Relaxed structures: Cmcm BaZnOS(011) on Fm-3m RbI(100)

3 cells of BaZnOS(011) on 6 of RbI(100), with [100] along [01-3]; the film is strained by +0.6% and −4.8% in the plane and +1.5% along its normal. The learned potential PET-MAD placed the film on the substrate, for up to three pairs of terminations. DFT then relaxed up to 6 Å on each side of the interface, with the rest of the substrate held and the rest of the film rigid, and the same atoms of each slab alone.

The interface (42 Ba, 30 I, 42 O, 30 Rb, 42 S and 42 Zn atoms), relaxed in r2SCAN+rVV10:
228
Lattice="5.1726 10.3452 0 -10.3452 10.3452 0 0 0 50.4" pbc="T T F"
Rb 0.001 0.005 7.334
I -2.587 2.59 7.309
Rb -5.171 5.177 7.334
Rb 0.001 5.177 7.334
I -7.759 7.763 7.309
I -2.587 7.763 7.309
I 2.586 7.763 7.309
Rb -5.171 10.35 7.334
Rb 0.001 10.35 7.334
I -7.759 12.936 7.309
I -2.587 12.936 7.309
Rb -5.171 15.522 7.334
Rb -2.576 2.596 10.972
I -0.005 5.175 10.979
Rb -7.748 7.769 10.972
Rb -2.576 7.769 10.972
Rb 2.597 7.769 10.972
I -5.178 10.347 10.979
I -0.005 10.347 10.979
I 5.168 10.347 10.979
Rb -7.748 12.942 10.972
Rb -2.576 12.942 10.972
I -5.177 15.52 10.979
I -0.005 15.52 10.979
Rb 0 0 14.637
I -2.586 2.586 14.637
Rb -5.173 5.173 14.637
Rb 0 5.173 14.637
I -7.759 7.759 14.637
I -2.586 7.759 14.637
I 2.586 7.759 14.637
Rb -5.173 10.345 14.637
Rb 0 10.345 14.637
I -7.759 12.931 14.637
I -2.586 12.931 14.637
Rb -5.173 15.518 14.637
I -5.22 15.52 18.107
Rb 2.533 7.806 18.198
Rb 2.474 12.985 18.232
I 0.078 5.069 18.305
Rb -7.791 7.808 18.283
Rb -7.716 12.811 18.285
Rb -2.574 12.974 18.326
I -0.086 15.584 18.316
Rb -2.553 7.612 18.381
I -5.087 10.278 18.367
I -0.086 10.326 18.368
I 5.108 10.401 18.398
Rb -5.371 15.591 21.491
I 2.646 7.778 21.725
I 2.198 13.271 21.755
Rb 0.202 5.015 21.955
I -7.942 7.956 21.978
Rb -4.724 10.07 22.003
I -2.893 13.133 21.998
Rb -0.072 10.417 22.058
I -7.548 12.58 22.05
I -2.389 7.439 22.199
Rb 4.683 10.601 22.157
Rb -0.136 15.547 23.116
Zn -2.987 3.048 24.784
Zn -1.405 6.62 24.811
S -1.044 4.289 24.937
S 2.461 11.075 24.898
S 0.654 7.639 25.003
Ba -7.388 10 25.005
Ba -5.581 13.361 25.026
Ba -3.849 16.858 25.065
Zn 0.573 9.872 25.225
O -6.144 15.862 25.636
S -4.36 10.475 25.652
O -7.92 12.459 25.723
O -4.468 19.376 25.66
S -6.107 7.047 25.809
O 0.811 14.226 25.756
O -0.866 10.749 25.949
S -2.664 13.962 25.888
O -2.649 7.291 26.008
Zn -2.518 11.679 26.346
Ba 1.657 4.84 26.435
Zn -4.258 8.263 26.379
Ba 3.408 8.255 26.396
Zn -0.797 15.142 26.425
Ba -0.079 1.438 26.487
Ba -3.085 5.361 27.564
Ba -1.413 8.828 27.645
Zn -7.499 12.308 27.614
Ba 0.326 12.338 27.585
Zn -5.77 15.74 27.568
Zn -4.056 19.226 27.583
S -7.38 10.067 28.142
S -3.956 16.989 28.148
S -5.663 13.52 28.16
O 1.306 2.872 28.423
O 3.041 6.316 28.373
O -3.937 8.146 28.424
O 4.763 9.788 28.394
O -2.191 11.546 28.403
O -0.425 14.984 28.403
S -2.019 2.522 28.719
S -0.282 5.968 28.718
S 1.449 9.416 28.659
Ba -6.29 7.232 29.204
Ba -4.57 10.682 29.204
Ba -2.848 14.124 29.208
Zn -0.215 3.761 29.3
Zn 1.526 7.203 29.276
Zn 3.235 10.647 29.288
Zn -3.387 7.841 30.331
Zn -1.663 11.29 30.331
Zn 0.062 14.738 30.331
Ba -9.343 11.24 30.379
Ba -7.619 14.688 30.379
Ba -5.895 18.137 30.379
S -3.288 5.608 30.868
S -1.564 9.056 30.868
S 0.161 12.505 30.868
O 0.244 3.538 31.198
O 1.968 6.987 31.198
O -4.927 8.704 31.204
O 3.692 10.435 31.198
O -3.202 12.152 31.204
O -1.478 15.601 31.204
S -8.29 8.36 31.527
S -6.566 11.809 31.527
S -4.842 15.257 31.527
Ba -2.235 2.73 32.019
Ba -0.511 6.178 32.019
Ba 1.213 9.627 32.019
Zn -6.467 9.574 32.065
Zn -4.743 13.022 32.065
Zn -3.019 16.471 32.065
Zn 0.676 3.303 33.126
Zn 2.4 6.751 33.126
Zn 4.125 10.2 33.126
Ba -5.281 6.701 33.174
Ba -3.556 10.15 33.174
Ba -1.832 13.598 33.174
S -9.57 11.415 33.663
S -7.846 14.863 33.663
S -6.122 18.311 33.663
O -0.864 4.165 33.998
O 0.86 7.614 33.998
O -6.039 9.345 33.993
O 2.585 11.062 33.998
O -4.315 12.793 33.993
O -2.591 16.242 33.993
S -2.503 7.27 34.322
S -0.779 10.719 34.322
S 0.945 14.167 34.322
Ba -8.518 8.537 34.814
Ba -6.794 11.985 34.814
Ba -5.069 15.434 34.814
Zn -2.404 5.035 34.859
Zn -0.68 8.484 34.859
Zn 1.044 11.932 34.859
Zn -5.606 9.11 35.921
Zn -3.882 12.558 35.921
Zn -2.158 16.007 35.921
Ba -1.218 2.163 35.969
Ba 0.506 5.612 35.969
Ba 2.23 9.06 35.969
S -5.508 6.876 36.458
S -3.783 10.325 36.458
S -2.059 13.773 36.458
O -1.976 4.806 36.788
O -0.252 8.255 36.788
O -7.146 9.972 36.793
O 1.472 11.703 36.788
O -5.422 13.421 36.793
O -3.698 16.869 36.793
S -8.786 13.077 37.117
S -7.062 16.526 37.117
S -5.337 19.974 37.117
Ba -2.731 7.447 37.608
Ba -1.007 10.895 37.608
Ba 0.718 14.344 37.608
Zn -8.687 10.842 37.654
Zn -6.963 14.29 37.654
Zn -5.239 17.739 37.654
Zn -1.527 4.589 38.706
Zn 0.197 8.037 38.706
Zn 1.922 11.486 38.706
Ba -7.513 8.016 38.789
Ba -5.789 11.465 38.789
Ba -4.064 14.913 38.789
S -1.456 2.379 39.285
S 0.268 5.827 39.285
S 1.992 9.275 39.285
O -3.042 5.463 39.614
O -1.318 8.912 39.614
O -8.156 10.565 39.564
O 0.407 12.36 39.614
O -6.432 14.014 39.564
O -4.708 17.462 39.564
S -4.677 8.619 39.829
S -2.953 12.067 39.829
S -1.229 15.515 39.829
Ba 1.378 2.956 40.359
Zn -4.565 6.385 40.403
Ba 3.102 6.405 40.359
Zn -2.841 9.833 40.403
Ba 4.826 9.853 40.359
Zn -1.117 13.281 40.403
Ba -3.374 3.477 41.599
Ba -1.65 6.926 41.599
Ba 0.074 10.374 41.599
Zn -7.856 10.456 41.636
Zn -6.132 13.905 41.636
Zn -4.408 17.353 41.636
O -9.483 11.406 42.011
O -7.759 14.854 42.011
O -6.035 18.302 42.011
S -7.703 8.197 42.186
S -5.978 11.645 42.186
S -4.254 15.094 42.186
O -4.222 6.292 42.339
O -2.498 9.741 42.339
O -0.774 13.189 42.339
Ba -4.789 8.777 42.89
Ba -3.064 12.225 42.89
Ba -1.34 15.674 42.89
Zn -0.495 1.839 42.994
Zn 1.23 5.287 42.994
Zn 2.954 8.735 42.994
S -0.707 4.11 43.099
S 1.017 7.558 43.099
S 2.741 11.007 43.099

The strained slab of Cmcm BaZnOS(011) alone (42 Ba, 42 O, 42 S and 42 Zn atoms), relaxed in r2SCAN+rVV10:
168
Lattice="5.1726 10.3452 0 -10.3452 10.3452 0 0 0 32" pbc="T T F"
S -1.013 4.243 6.855
S 0.711 7.692 6.857
S 2.435 11.14 6.857
Zn -2.945 3.062 7.03
Zn -1.221 6.509 7.03
Zn 0.503 9.959 7.031
Ba -7.281 9.913 7.107
Ba -5.555 13.361 7.107
Ba -3.832 16.809 7.107
O -7.854 12.4 7.661
O -6.13 15.847 7.66
O -4.405 19.296 7.66
S -6.087 7.042 7.797
S -4.362 10.49 7.798
S -2.637 13.939 7.798
O -2.585 7.288 7.991
O -0.861 10.737 7.991
O 0.864 14.186 7.991
Ba -0.064 1.416 8.412
Ba 1.661 4.864 8.409
Zn -4.217 8.235 8.37
Ba 3.385 8.313 8.411
Zn -2.493 11.683 8.37
Zn -0.767 15.132 8.37
Ba -3.109 5.398 9.646
Ba -1.384 8.846 9.645
Zn -7.502 12.303 9.595
Ba 0.339 12.295 9.645
Zn -5.778 15.752 9.595
Zn -4.054 19.2 9.595
S -7.392 10.07 10.163
S -5.668 13.518 10.164
S -3.944 16.967 10.163
O 1.314 2.88 10.373
O 3.038 6.33 10.372
O -3.915 8.116 10.429
O 4.762 9.779 10.372
O -2.191 11.565 10.429
O -0.466 15.013 10.429
S -1.987 2.516 10.701
S -0.262 5.963 10.7
S 1.462 9.412 10.701
Ba -6.283 7.224 11.212
Ba -4.559 10.672 11.212
Ba -2.835 14.121 11.212
Zn -0.195 3.754 11.296
Zn 1.529 7.203 11.295
Zn 3.253 10.651 11.296
Zn -3.381 7.842 12.341
Zn -1.656 11.291 12.341
Zn 0.068 14.739 12.341
Ba -9.337 11.241 12.389
Ba -7.613 14.689 12.389
Ba -5.889 18.138 12.389
S -3.282 5.609 12.878
S -1.557 9.057 12.878
S 0.167 12.506 12.878
O 0.25 3.539 13.208
O 1.974 6.987 13.208
O -4.92 8.705 13.213
O 3.698 10.436 13.208
O -3.196 12.153 13.213
O -1.472 15.602 13.213
S -8.284 8.361 13.537
S -6.56 11.81 13.537
S -4.836 15.258 13.537
Ba -2.229 2.731 14.029
Ba -0.505 6.179 14.029
Ba 1.219 9.628 14.029
Zn -6.461 9.575 14.074
Zn -4.737 13.023 14.074
Zn -3.013 16.471 14.074
Zn 0.682 3.304 15.136
Zn 2.406 6.752 15.136
Zn 4.131 10.201 15.136
Ba -5.274 6.702 15.184
Ba -3.55 10.151 15.184
Ba -1.826 13.599 15.184
S -9.564 11.416 15.673
S -7.84 14.864 15.673
S -6.116 18.312 15.673
O -0.858 4.167 16.008
O 0.867 7.615 16.008
O -6.033 9.346 16.003
O 2.591 11.063 16.008
O -4.309 12.794 16.003
O -2.584 16.243 16.003
S -2.497 7.271 16.332
S -0.773 10.72 16.332
S 0.951 14.168 16.332
Ba -8.512 8.538 16.823
Ba -6.787 11.986 16.823
Ba -5.063 15.435 16.823
Zn -2.398 5.036 16.869
Zn -0.674 8.485 16.869
Zn 1.05 11.933 16.869
Zn -5.6 9.111 17.93
Zn -3.876 12.559 17.93
Zn -2.152 16.008 17.93
Ba -1.212 2.164 17.979
Ba 0.512 5.612 17.979
Ba 2.237 9.061 17.979
S -5.501 6.877 18.468
S -3.777 10.326 18.468
S -2.053 13.774 18.468
O -1.97 4.807 18.798
O -0.246 8.256 18.798
O -7.14 9.973 18.803
O 1.478 11.704 18.798
O -5.416 13.422 18.803
O -3.692 16.87 18.803
S -8.78 13.078 19.127
S -7.055 16.526 19.127
S -5.331 19.975 19.127
Ba -2.725 7.448 19.618
Ba -1 10.896 19.618
Ba 0.724 14.345 19.618
Zn -8.681 10.843 19.664
Zn -6.956 14.291 19.664
Zn -5.232 17.74 19.664
Zn -1.52 4.59 20.716
Zn 0.204 8.038 20.716
Zn 1.928 11.487 20.716
Ba -7.507 8.017 20.799
Ba -5.782 11.466 20.799
Ba -4.058 14.914 20.799
S -1.45 2.38 21.295
S 0.274 5.828 21.295
S 1.998 9.277 21.295
O -3.036 5.464 21.624
O -1.312 8.912 21.624
O -8.15 10.566 21.574
O 0.413 12.361 21.624
O -6.426 14.015 21.574
O -4.702 17.463 21.574
S -4.671 8.62 21.839
S -2.947 12.068 21.839
S -1.222 15.516 21.839
Ba 1.384 2.957 22.369
Zn -4.559 6.386 22.413
Ba 3.108 6.406 22.369
Zn -2.835 9.834 22.413
Ba 4.832 9.854 22.369
Zn -1.11 13.282 22.413
Ba -3.368 3.478 23.609
Ba -1.644 6.927 23.609
Ba 0.08 10.375 23.609
Zn -7.85 10.457 23.646
Zn -6.126 13.906 23.646
Zn -4.402 17.354 23.646
O -9.477 11.407 24.021
O -7.753 14.855 24.021
O -6.029 18.303 24.021
S -7.697 8.198 24.196
S -5.972 11.646 24.196
S -4.248 15.095 24.196
O -4.216 6.293 24.349
O -2.491 9.742 24.349
O -0.767 13.19 24.349
Ba -4.782 8.778 24.899
Ba -3.058 12.226 24.899
Ba -1.334 15.675 24.899
Zn -0.488 1.84 25.004
Zn 1.236 5.288 25.004
Zn 2.96 8.736 25.004
S -0.701 4.111 25.109
S 1.024 7.559 25.109
S 2.748 11.008 25.109
